Relaxed surfaces of CaCuAs (P63/mmc)

Miller indices refer to the conventional cell with roughly a = 4.2 Å, c = 8.0 Å. A slab's termination, or an adsorbate's site, needn't be the most stable one. Unless it was free, the lattice is the bulk crystal's, which may come from another functional.

A (10-12) slab (10 As, 10 Ca and 10 Cu atoms), relaxed in r2SCAN:
30
Lattice="4.1579 0 0 0 10.7222 0 0 0 26.5801" pbc="T T F"
As 0 5.963 7.579
Cu 2.079 0.391 7.654
Ca 2.079 8.022 7.856
Ca 0 2.973 8.117
As 0 10.569 8.277
Cu 2.079 5.117 8.373
Cu 0 8.935 10.086
As 2.079 3.509 10.199
Ca 0 5.865 10.57
Ca 2.079 0.483 10.68
As 2.079 8.204 11.023
Cu 0 2.739 11.113
Cu 2.079 6.562 12.779
As 0 1.173 12.919
Ca 2.079 3.466 13.29
Ca 0 8.828 13.29
As 0 5.76 13.661
Cu 2.079 0.371 13.801
Cu 0 4.194 15.467
As 2.079 9.451 15.557
Ca 2.079 6.449 15.901
Ca 0 1.068 16.011
As 2.079 3.424 16.381
Cu 0 8.72 16.494
Cu 2.079 1.816 18.207
As 0 7.087 18.304
Ca 0 3.96 18.463
Ca 2.079 9.633 18.724
Cu 2.079 6.542 18.926
As 0 0.97 19.001

A (0001) slab (8 As, 8 Ca and 8 Cu atoms), relaxed in r2SCAN:
24
Lattice="4.1579 0 0 0 7.2018 0 0 0 30.9072" pbc="T T F"
Ca 0 7.079 7.885
As 2.079 1.227 9.318
Cu 0 2.445 9.36
As 0 4.797 9.602
Cu 2.079 5.968 9.55
Ca 2.079 3.579 11.427
Ca 0 0.015 11.501
Cu 0 4.8 13.433
Cu 2.079 1.201 13.466
As 0 2.396 13.46
As 2.079 6.005 13.476
Ca 2.079 3.616 15.441
Ca 0 7.187 15.466
As 2.079 1.205 17.447
Cu 0 2.4 17.441
As 0 4.797 17.431
Cu 2.079 6.003 17.475
Ca 2.079 3.586 19.406
Ca 0 0.021 19.48
As 2.079 6.006 21.305
Cu 0 4.834 21.357
Cu 2.079 1.156 21.547
As 0 2.374 21.589
Ca 2.079 3.723 23.022

A (11-24) slab (16 As, 16 Ca and 16 Cu atoms), relaxed in r2SCAN:
48
Lattice="7.2018 0 0 0 11.5002 0 0 0 25.0721" pbc="T T F"
As 5.982 5.665 7.434
As 1.22 11.415 7.434
Ca 0.131 2.65 7.602
Ca 7.07 8.4 7.602
Cu 1.014 5.385 7.773
Cu 6.188 11.135 7.773
Cu 4.898 4.047 8.825
Cu 2.304 9.797 8.825
Ca 3.532 1.144 8.935
As 2.517 4.068 8.917
Ca 3.67 6.894 8.935
As 4.685 9.818 8.917
As 6.017 2.565 10.34
As 1.184 8.315 10.34
Cu 1.229 2.622 10.389
Ca 7.142 5.473 10.421
Cu 5.973 8.373 10.389
Ca 0.06 11.223 10.421
As 2.43 1.132 11.84
Cu 4.825 1.081 11.788
Ca 3.627 3.98 11.797
Cu 2.377 6.831 11.788
As 4.772 6.882 11.84
Ca 3.575 9.73 11.797
As 1.171 5.332 13.232
As 6.03 11.082 13.232
Ca 7.176 2.484 13.275
Cu 5.978 5.383 13.285
Ca 0.026 8.234 13.275
Cu 1.224 11.133 13.285
Ca 3.66 0.991 14.651
Cu 2.372 3.842 14.684
As 4.785 3.899 14.732
Ca 3.541 6.741 14.651
As 2.417 9.649 14.732
Cu 4.83 9.592 14.684
Ca 0.069 5.32 16.137
Ca 7.133 11.07 16.137
As 1.084 2.396 16.155
Cu 5.905 2.417 16.247
As 6.118 8.146 16.155
Cu 1.297 8.167 16.247
Cu 2.587 1.079 17.299
Cu 4.615 6.829 17.299
Ca 3.469 3.814 17.471
Ca 3.732 9.564 17.471
As 4.821 0.799 17.638
As 2.381 6.549 17.638

A (10-13) slab (20 As, 20 Ca and 20 Cu atoms), relaxed in r2SCAN:
60
Lattice="8.3159 0 0 2.079 13.4089 0 0 0 25.6861" pbc="T T F"
Ca 8.318 0.293 7.613
Cu 4.158 2.613 7.778
Cu 8.316 3.141 7.931
As 2.036 2.24 8.357
As 6.281 2.236 8.352
Ca 2.107 5.32 8.776
Ca 6.207 5.313 8.778
As 6.237 8.33 8.82
As 2.079 8.371 8.845
Cu 8.32 7.348 9.434
Cu 4.154 7.365 9.447
Ca 4.199 10.332 9.579
Ca 8.276 10.326 9.578
Cu 2.111 0.165 9.698
Cu 6.206 0.164 9.696
As 2.079 12.572 10.273
As 6.237 12.674 10.481
Ca 4.158 2.294 10.764
Ca 8.316 2.315 10.814
As 4.156 5.406 10.929
As 8.317 5.397 10.915
Cu 2.082 4.437 11.649
Cu 6.234 4.442 11.65
Ca 2.076 7.611 11.747
Ca 6.24 7.617 11.744
Cu 2.079 10.71 11.813
Cu 6.237 10.739 11.879
As 4.155 9.825 12.645
As 8.319 9.824 12.645
Ca 4.158 12.861 12.843
Ca 8.316 12.861 12.843
As 2.082 2.488 13.041
As 6.234 2.489 13.041
Cu 8.315 1.574 13.807
Cu 4.158 1.603 13.873
Ca 4.161 4.702 13.939
Ca 8.313 4.696 13.942
Cu 4.155 7.876 14.038
Cu 8.319 7.871 14.036
As 2.081 6.907 14.757
As 6.236 6.916 14.771
Ca 2.079 10.018 14.922
Ca 6.237 9.998 14.873
As 2.078 13.048 15.205
As 6.237 13.15 15.413
Cu 4.126 12.147 15.988
Cu 8.347 12.149 15.99
Ca 2.038 1.981 16.107
Ca 6.277 1.987 16.108
Cu 2.083 4.948 16.239
Cu 6.233 4.965 16.252
As 4.158 3.942 16.841
As 8.316 3.982 16.866
Ca 4.13 6.992 16.91
Ca 8.345 7 16.908
As 4.201 10.072 17.33
As 8.271 10.077 17.334
Cu 6.237 9.172 17.755
Cu 2.079 9.7 17.908
Ca 6.235 12.02 18.073
